Relaxed surfaces of SrV3O8 (C2/m)

Miller indices refer to the conventional cell with roughly a = 8.1 Å, b = 5.5 Å, c = 7.2 Å, beta = 94.5°. A slab's termination, or an adsorbate's site, needn't be the most stable one. Unless it was free, the lattice is the bulk crystal's, which may come from another functional.

A (11-2) slab (24 O, 3 Sr and 9 V atoms, net moment 3 μB), relaxed in r2SCAN with the first 14 atoms held:
36
Lattice="5.0577 0 0 -1.4082 11.5951 0 0 0 24.3636" pbc="T T F"
O 3.806 8.728 10.582
O 1.513 10.807 10.899
O 4.364 2.256 11.186
O 0.879 7.448 11.685
O 0.326 4.804 11.84
V -0.706 8.075 11.993
Sr 0 0 12.182
V 1.825 5.798 12.182
V 4.355 3.52 12.37
O 3.324 6.791 12.523
O 2.77 4.147 12.678
O -0.714 9.339 13.177
O 2.136 0.788 13.465
O -0.157 2.867 13.781
O 2.047 5.739 7.837
O 0.838 10.144 8.442
O 3.542 1.087 8.755
O 1.118 3.204 8.935
O 3.756 3.8 8.881
V 2.26 4.571 8.958
V 4.764 2.191 9.373
Sr 1.696 8.054 9.418
V 0.98 11.45 9.452
O 0.871 0.647 9.81
O 2.271 5.6 10.402
O 1.379 5.995 13.961
O 2.778 10.948 14.554
V 2.67 0.146 14.911
Sr 1.954 3.541 14.945
V -1.115 9.404 14.991
V 1.389 7.024 15.405
O 2.531 8.391 15.428
O -0.106 7.795 15.483
O 0.108 10.508 15.609
O 2.812 1.451 15.921
O 1.603 5.856 16.527

A (11-2) slab with OH added as an adsorbate (1 H, 25 O, 3 Sr and 9 V atoms, net moment 2 μB), relaxed in r2SCAN with the first 23 atoms held:
38
Lattice="5.0577 0 0 -1.4082 11.5951 0 0 0 24.3636" pbc="T T F"
O 2.047 5.739 6.587
O 0.838 10.144 7.192
O 3.542 1.087 7.505
O 3.756 3.8 7.631
O 1.118 3.204 7.685
V 2.26 4.571 7.708
V 4.764 2.191 8.123
Sr 1.696 8.054 8.168
V 0.98 11.45 8.202
O 0.871 0.647 8.56
O 2.271 5.6 9.152
O 3.806 8.728 9.332
O 1.513 10.807 9.649
O 4.364 2.256 9.936
O 0.879 7.448 10.435
O 0.326 4.804 10.59
V -0.706 8.075 10.743
Sr 0 0 10.932
V 1.825 5.798 10.932
V 4.355 3.52 11.12
O 3.324 6.791 11.273
O 2.77 4.147 11.428
O -0.714 9.339 11.927
O 2.124 0.864 12.455
O -0.177 2.883 12.556
O 1.286 5.863 12.728
O 2.937 11 13.231
H 3.102 5.966 13.377
Sr 2.114 3.389 13.705
V 2.848 0.181 13.792
O 3.716 5.445 13.931
V -0.964 9.602 13.913
V 0.241 6.294 14.072
O 0.031 7.99 14.057
O 0.252 10.664 14.577
O 3.131 1.44 14.801
O 3.048 9.163 15.006
O 0.977 5.605 15.319

A (11-2) slab with OH added as an adsorbate (1 H, 25 O, 3 Sr and 9 V atoms, net moment 2 μB), relaxed in r2SCAN with the first 23 atoms held:
38
Lattice="5.0577 0 0 -1.4082 11.5951 0 0 0 24.3636" pbc="T T F"
O 2.047 5.739 6.587
O 0.838 10.144 7.192
O 3.542 1.087 7.505
O 3.756 3.8 7.631
O 1.118 3.204 7.685
V 2.26 4.571 7.708
V 4.764 2.191 8.123
Sr 1.696 8.054 8.168
V 0.98 11.45 8.202
O 0.871 0.647 8.56
O 2.271 5.6 9.152
O 3.806 8.728 9.332
O 1.513 10.807 9.649
O 4.364 2.256 9.936
O 0.879 7.448 10.435
O 0.326 4.804 10.59
V -0.706 8.075 10.743
Sr 0 0 10.932
V 1.825 5.798 10.932
V 4.355 3.52 11.12
O 3.324 6.791 11.273
O 2.77 4.147 11.428
O -0.714 9.339 11.927
O -0.25 2.807 12.564
O 1.731 0.535 12.707
O 1.339 5.985 12.693
O 2.56 10.83 12.898
Sr 2.129 2.97 13.602
V 3.518 9.471 13.681
O 3.47 7.769 13.917
V 1.122 11.299 13.929
V 2.216 6.423 14.181
O -0.333 10.234 14.55
O 2.785 4.983 14.766
O 2.925 0.917 14.926
O 2.076 9.671 14.858
O 1.209 7.131 15.229
H 1.625 8.841 15.154

A (11-2) slab with OH added as an adsorbate (1 H, 25 O, 3 Sr and 9 V atoms, net moment 2 μB), relaxed in r2SCAN with the first 23 atoms held:
38
Lattice="5.0577 0 0 -1.4082 11.5951 0 0 0 24.3636" pbc="T T F"
O 2.047 5.739 6.587
O 0.838 10.144 7.192
O 3.542 1.087 7.505
O 3.756 3.8 7.631
O 1.118 3.204 7.685
V 2.26 4.571 7.708
V 4.764 2.191 8.123
Sr 1.696 8.054 8.168
V 0.98 11.45 8.202
O 0.871 0.647 8.56
O 2.271 5.6 9.152
O 3.806 8.728 9.332
O 1.513 10.807 9.649
O 4.364 2.256 9.936
O 0.879 7.448 10.435
O 0.326 4.804 10.59
V -0.706 8.075 10.743
Sr 0 0 10.932
V 1.825 5.798 10.932
V 4.355 3.52 11.12
O 3.324 6.791 11.273
O 2.77 4.147 11.428
O -0.714 9.339 11.927
O 2.091 0.972 12.319
O -0.247 2.908 12.6
O 1.29 5.846 12.779
O 2.814 11.028 13.209
O 2.357 8.393 13.518
Sr 2.004 3.312 13.566
V 2.728 0.166 13.651
V 1.323 7.106 13.996
V 3.882 9.375 13.955
O -0.284 7.888 14.23
O 0.144 10.499 14.185
O 2.883 1.363 14.785
O 1.807 6.351 15.321
O 3.17 9.683 15.567
H 3.664 10.331 16.084

A (11-2) slab with OH added as an adsorbate (1 H, 25 O, 3 Sr and 9 V atoms, net moment 2 μB), relaxed in r2SCAN with the first 23 atoms held:
38
Lattice="5.0577 0 0 -1.4082 11.5951 0 0 0 24.3636" pbc="T T F"
O 2.047 5.739 6.587
O 0.838 10.144 7.192
O 3.542 1.087 7.505
O 3.756 3.8 7.631
O 1.118 3.204 7.685
V 2.26 4.571 7.708
V 4.764 2.191 8.123
Sr 1.696 8.054 8.168
V 0.98 11.45 8.202
O 0.871 0.647 8.56
O 2.271 5.6 9.152
O 3.806 8.728 9.332
O 1.513 10.807 9.649
O 4.364 2.256 9.936
O 0.879 7.448 10.435
O 0.326 4.804 10.59
V -0.706 8.075 10.743
Sr 0 0 10.932
V 1.825 5.798 10.932
V 4.355 3.52 11.12
O 3.324 6.791 11.273
O 2.77 4.147 11.428
O -0.714 9.339 11.927
O 2.077 0.815 12.416
O -0.186 2.883 12.554
O 1.219 5.82 12.758
O 2.863 10.945 13.224
Sr 2.235 3.51 13.73
V 2.775 0.156 13.769
V -1.04 9.583 13.907
O -0.049 7.953 13.978
V 0.26 6.284 14.104
O 3.967 5.363 14.195
O 0.184 10.633 14.568
O 3.069 1.422 14.768
O 3.012 9.116 15.033
O 1.294 5.688 15.465
H 2.141 6.154 15.546

A (11-2) slab (24 O, 3 Sr and 9 V atoms, net moment 3 μB), relaxed in r2SCAN with the first 23 atoms held:
36
Lattice="5.0577 0 0 -1.4082 11.5951 0 0 0 24.3636" pbc="T T F"
O 2.047 5.739 6.587
O 0.838 10.144 7.192
O 3.542 1.087 7.505
O 3.756 3.8 7.631
O 1.118 3.204 7.685
V 2.26 4.571 7.708
V 4.764 2.191 8.123
Sr 1.696 8.054 8.168
V 0.98 11.45 8.202
O 0.871 0.647 8.56
O 2.271 5.6 9.152
O 3.806 8.728 9.332
O 1.513 10.807 9.649
O 4.364 2.256 9.936
O 0.879 7.448 10.435
O 0.326 4.804 10.59
V -0.706 8.075 10.743
Sr 0 0 10.932
V 1.825 5.798 10.932
V 4.355 3.52 11.12
O 3.324 6.791 11.273
O 2.77 4.147 11.428
O -0.714 9.339 11.927
O 1.922 0.837 12.39
O -0.238 2.92 12.604
O 1.393 5.96 12.709
O 2.641 10.87 13.237
Sr 1.999 3.348 13.64
V 2.57 0.065 13.735
V 3.856 9.347 13.729
V 1.318 6.987 14.153
O -0.19 7.75 14.15
O 2.451 8.366 14.214
O -0.03 10.462 14.424
O 2.83 1.312 14.782
O 1.483 5.861 15.309

A (11-2) slab (24 O, 3 Sr and 9 V atoms, net moment 3 μB), relaxed in HSE06+D4 with the first 23 atoms held:
36
Lattice="5.0577 0 0 -1.4082 11.5951 0 0 0 24.3636" pbc="T T F"
O 2.047 5.739 6.587
O 0.838 10.144 7.192
O 3.542 1.087 7.505
O 3.756 3.8 7.631
O 1.118 3.204 7.685
V 2.26 4.571 7.708
V 4.764 2.191 8.123
Sr 1.696 8.054 8.168
V 0.98 11.45 8.202
O 0.871 0.647 8.56
O 2.271 5.6 9.152
O 3.806 8.728 9.332
O 1.513 10.807 9.649
O 4.364 2.256 9.936
O 0.879 7.448 10.435
O 0.326 4.804 10.59
V -0.706 8.075 10.743
Sr 0 0 10.932
V 1.825 5.798 10.932
V 4.355 3.52 11.12
O 3.324 6.791 11.273
O 2.77 4.147 11.428
O -0.714 9.339 11.927
O 1.932 0.819 12.367
O -0.231 2.926 12.577
O 1.394 5.968 12.697
O 2.637 10.885 13.232
Sr 1.985 3.364 13.62
V 2.574 0.075 13.709
V 3.865 9.367 13.726
V 1.329 7.008 14.125
O -0.156 7.776 14.151
O 2.476 8.362 14.163
O -0.026 10.484 14.395
O 2.823 1.327 14.733
O 1.506 5.914 15.285

A (11-2) slab with OH added as an adsorbate (1 H, 25 O, 3 Sr and 9 V atoms, net moment 2 μB), relaxed in HSE06+D4 with the first 23 atoms held:
38
Lattice="5.0577 0 0 -1.4082 11.5951 0 0 0 24.3636" pbc="T T F"
O 2.047 5.739 6.587
O 0.838 10.144 7.192
O 3.542 1.087 7.505
O 3.756 3.8 7.631
O 1.118 3.204 7.685
V 2.26 4.571 7.708
V 4.764 2.191 8.123
Sr 1.696 8.054 8.168
V 0.98 11.45 8.202
O 0.871 0.647 8.56
O 2.271 5.6 9.152
O 3.806 8.728 9.332
O 1.513 10.807 9.649
O 4.364 2.256 9.936
O 0.879 7.448 10.435
O 0.326 4.804 10.59
V -0.706 8.075 10.743
Sr 0 0 10.932
V 1.825 5.798 10.932
V 4.355 3.52 11.12
O 3.324 6.791 11.273
O 2.77 4.147 11.428
O -0.714 9.339 11.927
O 2.144 0.856 12.426
O -0.173 2.89 12.532
O 1.298 5.875 12.727
O 2.934 11 13.215
H 3.128 5.966 13.356
Sr 2.125 3.405 13.692
V 2.856 0.19 13.755
O 3.74 5.454 13.911
V -0.955 9.617 13.904
O 0.014 7.995 14.023
V 0.249 6.317 14.051
O 0.261 10.673 14.532
O 3.13 1.445 14.75
O 3.09 9.2 15.007
O 0.969 5.666 15.305
